Relaxed point defects in Hf5N2 (C2/c)

Each is one defect in a periodic cell, named by the atoms that it adds and removes. Nearby atoms may have rearranged, and its site needn't be the most stable one. Unless it was free, the lattice is the bulk crystal's, which may come from another functional.

In in place of one Hf atom (Hf59InN24), relaxed in r2SCAN:
84
Lattice="3.0547 0 -11.8016 8.6277 -8.2537 -5.8961 -8.6277 -8.2537 5.8961" pbc="T T T"
Hf 6.468 -10.589 -13.923
Hf 6.483 -5.085 -13.928
N 8.468 -9.622 -13.599
N 5.494 -12.374 -12.955
N 5.5 -6.867 -12.973
Hf 7.496 -7.834 -12.638
Hf 4.572 -14.188 -11.977
Hf 4.569 -8.669 -12.02
Hf 4.57 -3.18 -12.039
Hf 5.726 -11.406 -10.96
Hf 5.717 -5.921 -10.978
N 7.713 -6.896 -10.636
In 2.673 -16.165 -10.326
Hf 2.673 -10.547 -10.326
Hf 2.673 -5.016 -10.326
N 4.73 -9.647 -10.01
N 4.731 -4.142 -10.027
Hf 6.727 -8.657 -9.66
Hf 3.802 -13.382 -9.068
Hf 3.801 -7.852 -9.077
Hf 3.808 -2.345 -9.106
Hf 0.774 -14.188 -8.676
Hf 0.776 -8.669 -8.633
Hf 0.776 -3.18 -8.613
Hf 4.966 -10.595 -8.013
Hf -2.15 -7.834 -8.015
Hf 4.938 -5.078 -8.033
N -0.148 -12.374 -7.698
N -0.155 -6.867 -7.68
N 6.956 -9.582 -7.63
Hf 1.919 -11.519 -7.399
Hf 1.897 -5.999 -7.388
Hf 1.883 -0.476 -7.378
N 3.985 -12.389 -7.074
N -3.122 -9.622 -7.054
N 3.953 -6.869 -7.071
Hf -1.122 -10.589 -6.73
Hf 5.918 -7.832 -6.724
Hf -1.138 -5.085 -6.724
Hf 3.044 -14.157 -6.096
Hf 3.007 -8.685 -6.142
Hf 3.031 -3.128 -6.137
Hf 0.016 -13.353 -5.705
Hf 0.027 -7.841 -5.676
Hf 0.018 -2.321 -5.687
Hf 4.194 -11.422 -5.075
Hf -2.886 -8.665 -5.069
Hf 4.092 -5.899 -5.092
N -0.906 -9.645 -4.728
N 5.99 -6.814 -4.744
N -0.905 -4.105 -4.735
Hf 1.145 -16.019 -4.426
Hf 1.145 -10.534 -4.426
Hf 1.145 -4.968 -4.426
N 3.197 -9.645 -4.123
N -3.699 -6.814 -4.107
N 3.196 -4.105 -4.116
Hf -1.903 -11.422 -3.777
Hf 5.177 -8.665 -3.783
Hf -1.801 -5.899 -3.759
Hf 2.264 -7.841 -3.175
Hf 2.273 -2.321 -3.164
Hf 2.275 -13.353 -3.146
Hf -0.753 -14.157 -2.755
Hf -0.716 -8.685 -2.71
Hf -0.74 -3.128 -2.715
Hf -3.627 -7.832 -2.127
N -1.694 -12.389 -1.777
N -1.662 -6.869 -1.781
Hf 0.372 -11.519 -1.453
Hf 0.394 -5.999 -1.463
Hf 0.408 -0.476 -1.473
N -4.665 -9.582 -1.221
Hf -2.675 -10.595 -0.838
Hf -2.647 -5.078 -0.818
Hf -1.511 -13.382 0.217
Hf -1.51 -7.852 0.226
Hf -1.517 -2.345 0.255
Hf -4.436 -8.657 0.809
N -2.439 -9.647 1.159
N -2.44 -4.142 1.176
N -5.422 -6.896 1.785
Hf -3.435 -11.406 2.108
Hf -3.426 -5.921 2.127

In in place of one N atom (Hf60InN23), relaxed in r2SCAN:
84
Lattice="3.0547 0 -11.8016 8.6277 -8.2537 -5.8961 -8.6277 -8.2537 5.8961" pbc="T T T"
Hf 11.039 -8.13 -16.165
Hf 6.462 -10.57 -13.89
Hf 6.493 -5.103 -13.926
N 8.46 -9.602 -13.547
N 5.488 -12.376 -13.007
N 5.505 -6.865 -12.952
Hf 7.487 -7.835 -12.607
Hf 4.575 -8.68 -12.018
Hf 4.578 -3.194 -12
Hf 5.718 -5.924 -10.963
Hf 5.621 -11.507 -10.936
N 7.728 -6.908 -10.627
Hf 2.69 -10.435 -10.29
Hf 2.666 -5.017 -10.308
N 4.749 -9.612 -10.022
N 4.726 -4.16 -10.011
Hf 6.733 -8.697 -9.693
Hf 3.812 -7.799 -9.067
Hf 3.821 -2.365 -9.034
Hf 3.498 -12.94 -8.911
Hf 0.793 -14.193 -8.588
Hf 0.785 -8.658 -8.622
Hf 0.771 -3.137 -8.638
Hf -2.109 -7.875 -8.064
Hf 4.926 -10.509 -8.008
Hf 4.964 -5.079 -7.998
N -0.143 -12.387 -7.66
N 6.934 -9.612 -7.701
N -0.129 -6.848 -7.695
Hf 1.922 -5.97 -7.379
Hf 1.841 -11.409 -7.26
Hf 1.891 -0.525 -7.329
N -3.124 -9.644 -7.091
N 3.979 -6.844 -7.061
N 3.971 -12.301 -6.975
Hf -1.145 -5.105 -6.75
Hf -1.129 -10.632 -6.741
Hf 5.973 -7.848 -6.725
Hf 3.04 -14.184 -6.143
Hf 3.039 -8.616 -6.09
Hf 3.036 -3.171 -6.099
Hf 0.015 -13.367 -5.681
Hf 0.044 -7.869 -5.702
Hf -0.009 -2.367 -5.663
Hf -2.814 -8.847 -5.103
Hf 4.232 -5.905 -5.071
Hf 4.194 -11.378 -5.031
N -0.943 -4.156 -4.764
N -0.871 -9.666 -4.713
N 6.207 -6.901 -4.714
Hf 1.164 -15.987 -4.366
Hf 1.161 -10.481 -4.413
In -4.055 -6.532 -4.414
Hf 1.189 -5.008 -4.425
N 3.188 -9.598 -4.087
N 3.239 -4.147 -4.11
Hf -1.908 -11.441 -3.783
Hf 5.148 -8.651 -3.741
Hf -1.561 -5.934 -3.671
Hf 2.338 -13.248 -3.369
Hf 2.273 -2.362 -3.179
Hf 2.245 -7.817 -3.15
Hf -0.809 -14.099 -2.785
Hf -0.747 -8.696 -2.691
Hf -0.758 -3.172 -2.739
Hf -3.647 -7.919 -1.983
N -1.683 -12.344 -1.773
N -1.653 -6.871 -1.726
Hf 0.375 -11.49 -1.5
Hf 0.416 -5.966 -1.424
Hf 0.393 -0.568 -1.43
N -4.65 -9.672 -1.14
Hf 1.42 -14.256 -1.003
Hf -2.654 -5.052 -0.867
Hf -2.639 -10.613 -0.787
Hf -1.401 -13.418 0.216
Hf -1.522 -7.838 0.248
Hf -1.531 -2.376 0.172
Hf -4.427 -8.696 0.852
N -2.434 -9.665 1.199
N -2.45 -4.142 1.156
N -5.377 -6.881 1.744
Hf -3.373 -11.46 2.141
Hf -3.393 -5.933 2.098

Y in place of one Hf atom (Hf59N24Y), relaxed in r2SCAN:
84
Lattice="3.0547 0 -11.8016 8.6277 -8.2537 -5.8961 -8.6277 -8.2537 5.8961" pbc="T T T"
Hf 6.48 -10.591 -13.929
Hf 6.483 -5.088 -13.921
N 8.463 -9.619 -13.581
N 5.504 -12.364 -12.97
N 5.497 -6.859 -12.966
Hf 7.488 -7.84 -12.621
Hf 4.59 -14.157 -12.02
Hf 4.566 -8.657 -12.018
Hf 4.565 -3.146 -12.004
Hf 5.727 -11.405 -10.978
Hf 5.721 -5.912 -10.974
N 7.712 -6.884 -10.628
Y 2.676 -16.091 -10.325
Hf 2.676 -10.518 -10.326
Hf 2.676 -5.017 -10.325
N 4.734 -9.635 -10.02
N 4.74 -4.143 -10.017
Hf 6.725 -8.66 -9.675
Hf 3.829 -13.336 -9.073
Hf 3.798 -7.842 -9.075
Hf 3.819 -2.374 -9.029
Hf 0.761 -14.157 -8.63
Hf 0.786 -8.657 -8.632
Hf 0.786 -3.146 -8.647
Hf 4.954 -10.593 -8.032
Hf -2.136 -7.84 -8.03
Hf 4.959 -5.087 -8.024
N -0.153 -12.364 -7.681
N 6.949 -9.61 -7.681
N -0.145 -6.859 -7.685
Hf 1.915 -11.498 -7.378
Hf 1.911 -5.981 -7.38
Hf 1.887 -0.501 -7.317
N 3.972 -12.379 -7.074
N -3.112 -9.619 -7.069
N 3.958 -6.862 -7.068
Hf -1.129 -10.591 -6.721
Hf 5.932 -7.842 -6.73
Hf -1.131 -5.088 -6.729
Hf 3.034 -14.178 -6.13
Hf 3.024 -8.669 -6.128
Hf 3.041 -3.158 -6.11
Hf 0.021 -13.346 -5.679
Hf 0.027 -7.838 -5.684
Hf 0.02 -2.339 -5.682
Hf 4.189 -11.417 -5.082
Hf -2.876 -8.66 -5.079
Hf 4.157 -5.906 -5.078
N -0.904 -9.638 -4.726
N 6.112 -6.86 -4.734
N -0.908 -4.128 -4.74
Hf 1.148 -16.021 -4.425
Hf 1.148 -10.516 -4.425
Hf 1.148 -5.002 -4.424
N 3.201 -9.638 -4.123
N -3.815 -6.859 -4.116
N 3.205 -4.128 -4.109
Hf -1.892 -11.417 -3.767
Hf 5.173 -8.66 -3.77
Hf -1.86 -5.906 -3.771
Hf 2.276 -13.346 -3.17
Hf 2.27 -7.838 -3.165
Hf 2.277 -2.339 -3.167
Hf -0.737 -14.177 -2.719
Hf -0.727 -8.669 -2.721
Hf -0.744 -3.158 -2.739
Hf -3.635 -7.843 -2.12
N -1.676 -12.378 -1.775
N -1.661 -6.863 -1.782
Hf 0.382 -11.498 -1.471
Hf 0.386 -5.981 -1.469
Hf 0.41 -0.5 -1.532
N -4.652 -9.61 -1.168
Hf -2.658 -10.593 -0.817
Hf -2.662 -5.087 -0.825
Hf -1.532 -13.336 0.224
Hf -1.501 -7.842 0.226
Hf -1.523 -2.374 0.179
Hf -4.428 -8.66 0.826
N -2.437 -9.635 1.171
N -2.443 -4.143 1.168
N -5.415 -6.884 1.779
Hf -3.43 -11.405 2.129
Hf -3.424 -5.912 2.125

Y in place of one N atom (Hf60N23Y), relaxed in r2SCAN:
84
Lattice="3.0547 0 -11.8016 8.6277 -8.2537 -5.8961 -8.6277 -8.2537 5.8961" pbc="T T T"
Hf 10.905 -8.345 -16.37
Hf 6.481 -10.584 -13.916
Hf 6.518 -5.101 -13.935
N 8.483 -9.6 -13.577
N 5.524 -12.357 -12.974
N 5.528 -6.844 -12.968
Hf 7.515 -7.839 -12.626
Hf 4.529 -14.177 -12.29
Hf 4.597 -8.632 -12.035
Hf 4.576 -3.155 -12.003
Hf 5.723 -11.392 -10.983
Hf 5.749 -5.899 -10.979
N 7.749 -6.888 -10.64
Hf 2.711 -10.364 -10.311
Hf 2.69 -4.996 -10.324
N 4.775 -9.555 -10.039
N 4.745 -4.142 -10.017
Hf 6.759 -8.653 -9.704
Hf 3.631 -12.751 -9.146
Hf 3.813 -7.768 -9.098
Hf 3.877 -2.331 -9.04
Hf 0.846 -14.201 -8.656
Hf 0.812 -3.105 -8.681
Hf 0.775 -8.646 -8.6
Hf 4.927 -10.471 -8.031
Hf -2.127 -7.83 -8.027
Hf 4.976 -5.078 -8.018
N -0.121 -12.396 -7.676
N 6.949 -9.609 -7.745
N -0.138 -6.832 -7.692
Hf 1.916 -5.96 -7.391
Hf 1.947 -0.494 -7.372
Hf 1.867 -11.43 -7.314
N -3.125 -9.62 -7.092
N 3.957 -6.842 -7.082
N 3.959 -12.288 -7.047
Hf 5.92 -7.85 -6.786
Hf -1.123 -5.073 -6.752
Hf -1.122 -10.608 -6.741
Hf 3.065 -14.166 -6.18
Hf 3.004 -8.631 -6.115
Hf 3.044 -3.178 -6.096
Hf 0.049 -13.357 -5.692
Hf 0.039 -7.851 -5.697
Hf 0.03 -2.351 -5.7
Hf 4.177 -11.408 -5.066
Hf -2.844 -8.775 -5.081
Hf 4.202 -5.916 -5.087
N 6.146 -6.948 -4.758
N -0.925 -4.154 -4.765
N -0.876 -9.652 -4.717
Hf 1.175 -16.009 -4.42
Hf 1.152 -10.51 -4.41
Hf 1.16 -5.018 -4.421
N 3.172 -9.635 -4.117
N 3.236 -4.153 -4.113
Hf -1.874 -11.441 -3.782
Hf 5.109 -8.658 -3.759
Y -4.64 -6.863 -3.675
Hf -1.747 -5.934 -3.718
Hf 2.299 -13.323 -3.233
Hf 2.259 -7.829 -3.154
Hf 2.286 -2.356 -3.172
Hf -0.728 -14.138 -2.756
Hf -0.748 -3.16 -2.783
Hf -0.708 -8.682 -2.706
N -1.651 -12.372 -1.768
Hf -3.449 -8.028 -1.809
N -1.574 -6.84 -1.708
Hf 0.399 -11.512 -1.464
Hf 0.422 -5.94 -1.465
Hf 0.398 -0.507 -1.449
N -4.627 -9.703 -1.108
Hf -2.694 -5.053 -0.907
Hf -2.606 -10.649 -0.755
Hf -1.555 -2.44 0.075
Hf -1.447 -13.466 0.207
Hf -1.473 -7.821 0.291
Hf -4.418 -8.701 0.888
N -2.444 -4.156 1.138
N -2.42 -9.664 1.225
N -5.402 -6.884 1.755
Hf -3.367 -11.463 2.136
Hf -3.412 -5.914 2.095

Re in place of one Hf atom (Hf59N24Re), relaxed in r2SCAN:
84
Lattice="3.0547 0 -11.8016 8.6277 -8.2537 -5.8961 -8.6277 -8.2537 5.8961" pbc="T T T"
Hf 6.479 -10.586 -13.925
Hf 6.497 -5.087 -13.929
N 8.481 -9.606 -13.585
N 5.497 -12.357 -12.973
N 5.494 -6.848 -12.97
Hf 7.478 -7.85 -12.628
Hf 4.566 -14.154 -12.015
Hf 4.566 -8.655 -12.013
Hf 4.556 -3.148 -12.014
Hf 5.721 -11.422 -10.972
Hf 5.739 -5.906 -10.979
N 7.732 -6.886 -10.636
Hf 2.672 -16.045 -10.348
Hf 2.678 -10.537 -10.325
Hf 2.668 -5.011 -10.329
N 4.733 -9.657 -10.008
N 4.732 -4.13 -10.023
Hf 6.73 -8.667 -9.675
Hf 3.803 -7.853 -9.067
Hf 3.788 -2.334 -9.056
Hf 3.763 -13.41 -9.014
Hf 0.79 -14.199 -8.678
Hf 0.776 -8.67 -8.631
Hf 0.769 -3.151 -8.64
Hf 4.94 -10.621 -8.011
Hf -2.151 -7.835 -8.035
Hf 4.951 -5.077 -8.03
N -0.127 -12.399 -7.677
N 6.938 -9.629 -7.685
N -0.146 -6.863 -7.691
Hf 1.902 -5.984 -7.382
Hf 1.888 -0.392 -7.374
Hf 1.927 -11.555 -7.33
N -3.124 -9.613 -7.079
N 3.966 -6.86 -7.076
N 3.947 -12.414 -7.045
Hf -1.129 -10.606 -6.728
Hf 5.955 -7.845 -6.735
Hf -1.137 -5.085 -6.733
Hf 3.031 -8.673 -6.135
Hf 3.037 -3.121 -6.115
Re 3.071 -14.101 -6.03
Hf 0.125 -13.405 -5.712
Hf 0.007 -7.847 -5.684
Hf 0.024 -2.336 -5.688
Hf -2.904 -8.665 -5.078
Hf 4.185 -5.912 -5.084
Hf 4.16 -11.433 -5.045
N -0.914 -9.656 -4.733
N 6.173 -6.899 -4.747
N -0.915 -4.138 -4.735
Hf 1.175 -16.005 -4.46
Hf 1.142 -10.5 -4.417
Hf 1.147 -5.007 -4.429
N 3.199 -9.629 -4.125
N -3.905 -6.903 -4.121
N 3.212 -4.13 -4.123
Hf -1.899 -11.425 -3.777
Hf 5.197 -8.674 -3.782
Hf -1.913 -5.915 -3.771
Hf 2.284 -13.343 -3.183
Hf 2.27 -7.84 -3.168
Hf 2.284 -2.341 -3.162
Hf -0.735 -14.166 -2.736
Hf -0.752 -8.655 -2.733
Hf -0.743 -3.161 -2.738
Hf -3.685 -7.822 -2.1
N -1.681 -12.365 -1.784
N -1.691 -6.857 -1.771
Hf 0.379 -11.492 -1.472
Hf 0.376 -5.979 -1.471
Hf 0.375 -0.49 -1.485
N -4.675 -9.571 -1.173
Hf -2.664 -10.586 -0.827
Hf -2.702 -5.114 -0.801
Hf -1.511 -13.351 0.206
Hf -1.487 -7.859 0.226
Hf -1.531 -2.357 0.202
Hf -4.421 -8.613 0.808
N -2.436 -9.65 1.175
N -2.46 -4.151 1.166
N -5.423 -6.863 1.747
Hf -3.419 -11.428 2.123
Hf -3.399 -5.933 2.119

Re in place of one N atom (Hf60N23Re), relaxed in r2SCAN:
84
Lattice="3.0547 0 -11.8016 8.6277 -8.2537 -5.8961 -8.6277 -8.2537 5.8961" pbc="T T T"
Hf 11.024 -8.054 -16.211
Hf 6.469 -10.569 -13.905
Hf 6.488 -5.104 -13.934
N 8.46 -9.595 -13.568
N 5.512 -12.346 -12.981
N 5.502 -6.865 -12.966
Hf 7.486 -7.835 -12.609
Hf 4.518 -14.208 -12.447
Hf 4.575 -8.671 -12.024
Hf 4.563 -3.207 -12.028
Hf 5.669 -11.442 -10.951
Hf 5.714 -5.927 -10.97
N 7.723 -6.901 -10.625
Hf 2.688 -10.455 -10.314
Hf 2.676 -4.989 -10.307
N 4.743 -9.61 -10.024
N 4.73 -4.149 -10.018
Hf 6.727 -8.674 -9.683
Hf 3.801 -7.813 -9.078
Hf 3.862 -2.312 -9.066
Hf 3.642 -13.061 -9.046
Hf 0.779 -14.178 -8.609
Hf 0.783 -8.667 -8.618
Hf 0.783 -3.129 -8.641
Hf -2.114 -7.852 -8.051
Hf 4.926 -10.53 -8.016
Hf 4.96 -5.076 -8.017
N -0.133 -12.384 -7.675
N 6.929 -9.609 -7.7
N -0.136 -6.846 -7.697
Hf 1.913 -5.981 -7.386
Hf 1.89 -11.468 -7.325
Hf 1.881 -0.503 -7.334
N -3.132 -9.652 -7.126
N 3.963 -6.848 -7.074
N 3.983 -12.344 -7.016
Hf -1.113 -10.625 -6.751
Hf -1.117 -5.065 -6.761
Hf 5.947 -7.849 -6.748
Hf 3.039 -14.161 -6.108
Hf 3.024 -8.642 -6.108
Hf 3.028 -3.168 -6.127
Hf 0.017 -13.362 -5.679
Hf 0.044 -7.854 -5.695
Hf 0.008 -2.343 -5.675
Hf -2.825 -8.847 -5.142
Hf 4.195 -5.907 -5.084
Hf 4.189 -11.395 -5.045
N -0.932 -4.133 -4.769
N -0.859 -9.662 -4.708
N 6.157 -6.872 -4.733
Hf 1.152 -16.004 -4.395
Hf 1.16 -10.503 -4.415
Hf 1.165 -5.001 -4.431
Re -4.036 -6.848 -4.198
N 3.188 -9.619 -4.105
N 3.221 -4.148 -4.126
Hf -1.883 -11.466 -3.798
Hf 5.144 -8.643 -3.752
Hf -1.687 -5.915 -3.712
Hf 2.303 -13.299 -3.256
Hf 2.245 -7.828 -3.158
Hf 2.277 -2.355 -3.19
Hf -0.767 -14.137 -2.759
Hf -0.77 -8.7 -2.688
Hf -0.756 -3.149 -2.744
Hf -3.627 -7.847 -1.873
N -1.677 -12.363 -1.782
N -1.62 -6.847 -1.697
Hf 0.377 -11.49 -1.482
Hf 0.411 -5.98 -1.454
Hf 0.386 -0.534 -1.432
N -4.664 -9.654 -1.161
Hf -2.636 -10.608 -0.801
Hf -2.641 -5.023 -0.849
Hf -1.442 -13.395 0.205
Hf -1.537 -2.359 0.166
Hf -1.502 -7.832 0.283
Hf -4.438 -8.695 0.863
N -2.434 -9.669 1.196
N -2.437 -4.135 1.164
N -5.404 -6.887 1.774
Hf -3.397 -11.45 2.122
Hf -3.399 -5.931 2.101

Li in place of one Hf atom (Hf59LiN24), relaxed in r2SCAN:
84
Lattice="3.0547 0 -11.8016 8.6277 -8.2537 -5.8961 -8.6277 -8.2537 5.8961" pbc="T T T"
Hf 6.485 -10.585 -13.93
Hf 6.499 -5.087 -13.923
N 8.477 -9.628 -13.587
N 5.501 -12.364 -12.971
N 5.496 -6.859 -12.967
Hf 7.49 -7.848 -12.627
Hf 4.563 -14.156 -12.017
Hf 4.566 -8.662 -12.02
Hf 4.567 -3.156 -12.017
Hf 5.727 -11.411 -10.977
Hf 5.716 -5.909 -10.975
N 7.71 -6.905 -10.637
Hf 2.676 -16.023 -10.331
Hf 2.672 -10.51 -10.323
Hf 2.667 -5.006 -10.332
N 4.737 -9.638 -10.021
N 4.731 -4.131 -10.013
Hf 6.741 -8.659 -9.673
Hf 3.81 -7.829 -9.068
Hf 3.772 -2.343 -9.065
Hf 3.794 -13.364 -9.032
Hf 0.759 -3.179 -8.661
Hf 0.78 -14.215 -8.639
Hf 0.79 -8.67 -8.614
Hf 4.961 -10.562 -8.037
Hf -2.136 -7.862 -7.996
Hf 4.951 -5.072 -8.019
N -0.106 -12.4 -7.654
N 6.952 -9.623 -7.672
N -0.146 -6.863 -7.684
Hf 1.909 -5.975 -7.376
Hf 1.877 -0.485 -7.414
Hf 1.955 -11.528 -7.347
N -3.126 -9.627 -7.074
N 3.973 -6.856 -7.07
N 3.986 -12.406 -7.048
Hf -1.118 -10.589 -6.718
Hf 5.964 -7.835 -6.727
Hf -1.137 -5.085 -6.722
Li 3.078 -14.167 -6.125
Hf 3.03 -8.665 -6.136
Hf 3.052 -3.125 -6.103
Hf 0.022 -7.839 -5.685
Hf 0.035 -2.338 -5.682
Hf -0.02 -13.335 -5.641
Hf 4.169 -11.393 -5.094
Hf -2.901 -8.662 -5.084
Hf 4.192 -5.91 -5.077
N -0.911 -9.632 -4.729
N 6.182 -6.89 -4.732
N -0.909 -4.135 -4.735
Hf 1.178 -15.978 -4.441
Hf 1.144 -10.514 -4.417
Hf 1.156 -5.005 -4.428
N 3.204 -9.635 -4.128
N -3.894 -6.893 -4.133
N 3.223 -4.128 -4.112
Hf -1.9 -11.411 -3.774
Hf 5.199 -8.673 -3.784
Hf -1.904 -5.914 -3.773
Hf 2.272 -13.35 -3.175
Hf 2.28 -7.836 -3.172
Hf 2.282 -2.338 -3.172
Hf -0.729 -14.165 -2.734
Hf -0.735 -8.665 -2.729
Hf -0.744 -3.165 -2.734
Hf -3.634 -7.873 -2.156
N -1.681 -12.366 -1.777
N -1.662 -6.865 -1.79
Hf 0.381 -11.494 -1.471
Hf 0.386 -5.983 -1.477
Hf 0.384 -0.491 -1.484
N -4.669 -9.548 -1.159
Hf -2.663 -10.589 -0.817
Hf -2.683 -5.092 -0.847
Hf -1.507 -13.338 0.231
Hf -1.506 -7.841 0.211
Hf -1.521 -2.344 0.224
Hf -4.41 -8.627 0.847
N -2.497 -4.188 1.131
N -2.448 -9.627 1.18
N -5.438 -6.857 1.783
Hf -3.401 -11.422 2.141
Hf -3.421 -5.955 2.158

Li in place of one N atom (Hf60LiN23), relaxed in r2SCAN:
84
Lattice="3.0547 0 -11.8016 8.6277 -8.2537 -5.8961 -8.6277 -8.2537 5.8961" pbc="T T T"
Hf 11.041 -8.105 -16.357
Hf 6.483 -10.588 -13.927
Hf 6.504 -5.096 -13.935
N 8.485 -9.597 -13.589
N 5.51 -12.369 -12.967
N 5.513 -6.853 -12.976
Hf 7.502 -7.841 -12.632
Hf 4.53 -14.174 -12.152
Hf 4.585 -8.655 -12.038
Hf 4.569 -3.15 -12.008
Hf 5.728 -11.399 -10.988
Hf 5.733 -5.907 -10.984
N 7.733 -6.884 -10.641
Hf 2.705 -10.463 -10.315
Hf 2.68 -4.992 -10.325
N 4.756 -9.588 -10.04
N 4.739 -4.138 -10.021
Hf 6.743 -8.656 -9.696
Hf 3.755 -13.008 -9.133
Hf 3.802 -7.802 -9.091
Hf 3.845 -2.316 -9.067
Hf 0.796 -3.133 -8.661
Hf 0.838 -14.194 -8.647
Hf 0.78 -8.667 -8.606
Hf 4.926 -10.529 -8.04
Hf -2.13 -7.833 -8.03
Hf 4.961 -5.083 -8.028
N -0.125 -12.395 -7.683
N 6.937 -9.624 -7.728
N -0.143 -6.849 -7.688
Hf 1.903 -11.486 -7.36
Hf 1.91 -5.976 -7.389
Hf 1.929 -0.482 -7.4
N 3.987 -12.353 -7.06
N -3.125 -9.605 -7.08
N 3.957 -6.85 -7.082
Hf 5.94 -7.863 -6.765
Hf -1.126 -10.607 -6.736
Hf -1.131 -5.074 -6.747
Hf 3.056 -14.176 -6.146
Hf 3.02 -8.651 -6.125
Hf 3.039 -3.165 -6.112
Hf 0.043 -13.355 -5.689
Hf 0.024 -7.84 -5.683
Hf 0.033 -2.344 -5.699
Hf 4.18 -11.416 -5.076
Hf -2.886 -8.737 -5.078
Hf 4.195 -5.919 -5.086
N 6.16 -6.895 -4.761
N -0.915 -4.136 -4.757
N -0.899 -9.632 -4.719
Hf 1.161 -16.014 -4.43
Hf 1.145 -10.507 -4.417
Hf 1.151 -5.011 -4.424
N 3.185 -9.641 -4.123
N 3.223 -4.151 -4.121
Hf -1.887 -11.431 -3.789
Hf 5.157 -8.658 -3.782
Li -4.506 -6.94 -3.686
Hf -1.828 -5.887 -3.733
Hf 2.286 -13.342 -3.198
Hf 2.267 -7.835 -3.17
Hf 2.285 -2.357 -3.166
Hf -0.742 -3.159 -2.754
Hf -0.739 -14.153 -2.742
Hf -0.744 -8.661 -2.717
Hf -3.524 -7.956 -1.886
N -1.67 -12.368 -1.78
N -1.62 -6.844 -1.735
Hf 0.393 -11.516 -1.466
Hf 0.398 -5.965 -1.477
Hf 0.395 -0.495 -1.474
N -4.645 -9.675 -1.147
Hf -2.659 -5.058 -0.859
Hf -2.623 -10.617 -0.778
Hf -1.542 -2.366 0.139
Hf -1.477 -13.397 0.209
Hf -1.491 -7.844 0.27
Hf -4.423 -8.691 0.856
N -2.419 -9.668 1.211
N -2.445 -4.138 1.153
N -5.407 -6.894 1.766
Hf -3.395 -11.447 2.127
Hf -3.411 -5.92 2.107

Ir in place of one Hf atom (Hf59IrN24), relaxed in r2SCAN:
84
Lattice="3.0547 0 -11.8016 8.6277 -8.2537 -5.8961 -8.6277 -8.2537 5.8961" pbc="T T T"
Hf 6.479 -10.582 -13.927
Hf 6.51 -5.086 -13.923
N 8.48 -9.613 -13.59
N 5.498 -12.36 -12.977
N 5.492 -6.846 -12.969
Hf 7.476 -7.853 -12.632
Hf 4.566 -14.153 -12.016
Hf 4.566 -8.657 -12.015
Hf 4.554 -3.148 -12.012
Hf 5.724 -11.418 -10.975
Hf 5.737 -5.902 -10.98
N 7.728 -6.895 -10.64
Hf 2.673 -16.049 -10.349
Hf 2.673 -10.53 -10.321
Hf 2.663 -5.01 -10.329
N 4.732 -9.65 -10.015
N 4.731 -4.131 -10.019
Hf 6.735 -8.659 -9.677
Hf 3.803 -7.845 -9.065
Hf 3.775 -2.338 -9.056
Hf 3.763 -13.412 -9.004
Hf 0.804 -14.223 -8.664
Hf 0.749 -3.166 -8.659
Hf 0.776 -8.672 -8.624
Hf 4.947 -10.588 -8.028
Hf -2.146 -7.86 -8.009
Hf 4.951 -5.072 -8.027
N -0.1 -12.416 -7.661
N 6.939 -9.627 -7.681
N -0.154 -6.86 -7.694
Hf 1.9 -5.977 -7.387
Hf 1.87 -0.412 -7.39
Hf 1.935 -11.54 -7.32
N -3.125 -9.627 -7.077
N 3.968 -6.853 -7.076
N 3.975 -12.405 -7.045
Hf -1.122 -10.605 -6.721
Hf 5.956 -7.837 -6.736
Hf -1.14 -5.083 -6.731
Ir 3.074 -14.146 -6.092
Hf 3.027 -8.67 -6.139
Hf 3.046 -3.113 -6.105
Hf 0.098 -13.401 -5.679
Hf 0.003 -7.845 -5.69
Hf 0.032 -2.342 -5.692
Hf 4.136 -11.413 -5.064
Hf -2.906 -8.664 -5.074
Hf 4.189 -5.914 -5.082
N -0.918 -9.654 -4.728
N 6.177 -6.899 -4.742
N -0.912 -4.138 -4.738
Hf 1.179 -16 -4.463
Hf 1.141 -10.48 -4.411
Hf 1.152 -5.009 -4.431
N 3.2 -9.62 -4.127
N -3.906 -6.899 -4.123
N 3.222 -4.135 -4.117
Hf -1.897 -11.426 -3.774
Hf 5.196 -8.675 -3.786
Hf -1.913 -5.916 -3.77
Hf 2.27 -13.345 -3.195
Hf 2.271 -7.833 -3.166
Hf 2.289 -2.347 -3.165
Hf -0.721 -14.167 -2.736
Hf -0.753 -8.655 -2.73
Hf -0.746 -3.162 -2.741
Hf -3.679 -7.832 -2.105
N -1.68 -12.367 -1.78
N -1.686 -6.856 -1.773
Hf 0.38 -11.495 -1.471
Hf 0.379 -5.972 -1.472
Hf 0.377 -0.492 -1.488
N -4.681 -9.552 -1.165
Hf -2.663 -10.584 -0.826
Hf -2.687 -5.101 -0.816
Hf -1.512 -13.347 0.215
Hf -1.49 -7.854 0.227
Hf -1.537 -2.354 0.206
Hf -4.412 -8.619 0.826
N -2.486 -4.171 1.141
N -2.445 -9.642 1.18
N -5.442 -6.859 1.76
Hf -3.401 -11.43 2.134
Hf -3.41 -5.953 2.122
